Relaxed surfaces of PtCo (Pmma)

Miller indices refer to the conventional cell with roughly a = 4.3 Å, b = 2.7 Å, c = 4.6 Å. A slab's termination, or an adsorbate's site, needn't be the most stable one. Unless it was free, the lattice is the bulk crystal's, which may come from another functional.

A (100) slab (6 Co and 6 Pt atoms, net moment 15.4 μB), relaxed in r2SCAN:
12
Lattice="2.6861 0 0 0 4.639 0 0 0 24.941" pbc="T T F"
Pt 1.343 3.828 7.09
Co 0 1.589 7.193
Co 0 3.118 9.222
Pt 1.343 0.85 9.268
Co 0 1.58 11.406
Pt 1.343 3.81 11.395
Pt 1.343 0.829 13.546
Co 0 3.059 13.535
Co 0 1.521 15.719
Pt 1.343 3.789 15.673
Co 0 3.05 17.748
Pt 1.343 0.811 17.851

A (001) slab (6 Co and 6 Pt atoms, net moment 15.4 μB), relaxed in r2SCAN:
12
Lattice="2.6861 0 0 0 4.2884 0 0 0 26.4782" pbc="T T F"
Pt 1.343 1.072 7.146
Co 0 3.216 7.823
Co 0 1.072 9.35
Pt 1.343 3.216 10.093
Pt 1.343 1.072 11.759
Co 0 3.216 12.487
Co 0 1.072 13.991
Pt 1.343 3.216 14.72
Pt 1.343 1.072 16.385
Co 0 3.216 17.129
Co 0 1.072 18.655
Pt 1.343 3.216 19.332

A (101) slab (8 Co and 8 Pt atoms, net moment 20.5 μB), relaxed in r2SCAN:
16
Lattice="2.6861 0 0 0 6.3175 0 0 0 26.2562" pbc="T T F"
Co 0 0.106 7.373
Pt 1.343 2.064 8.17
Pt 1.343 4.691 8.595
Co 0 0.401 9.725
Co 0 2.985 10.253
Pt 1.343 4.972 11.325
Pt 1.343 1.34 11.777
Co 0 3.335 12.857
Co 0 5.894 13.399
Pt 1.343 1.571 14.479
Pt 1.343 4.257 14.931
Co 0 6.243 16.003
Co 0 2.51 16.531
Pt 1.343 4.537 17.661
Pt 1.343 0.847 18.086
Co 0 2.805 18.883

A (111) slab (12 Co and 12 Pt atoms, net moment 30.4 μB), relaxed in r2SCAN:
24
Lattice="5.0602 0 0 1.4258 5.1674 0 0 0 24.8014" pbc="T T F"
Pt 4.889 1.596 7.174
Co 5.471 4.102 7.199
Pt 2.974 4.697 7.411
Co 2.349 2.112 7.511
Pt 3.414 0.495 9.182
Co 4.118 3.024 9.156
Co 0.878 1.137 9.49
Pt 1.608 3.653 9.489
Co 2.717 1.988 11.203
Pt 3.439 4.658 11.238
Pt 5.255 2.654 11.522
Co 4.53 0.15 11.552
Co 1.313 1.006 13.25
Pt 2.014 3.67 13.279
Pt 3.829 1.666 13.564
Co 4.551 4.336 13.598
Co 4.964 0.019 15.311
Pt 5.66 2.671 15.312
Pt 2.429 0.662 15.619
Co 3.151 3.3 15.646
Co 4.92 4.211 17.29
Pt 4.294 1.626 17.391
Co 1.798 2.222 17.603
Pt 2.38 4.728 17.627
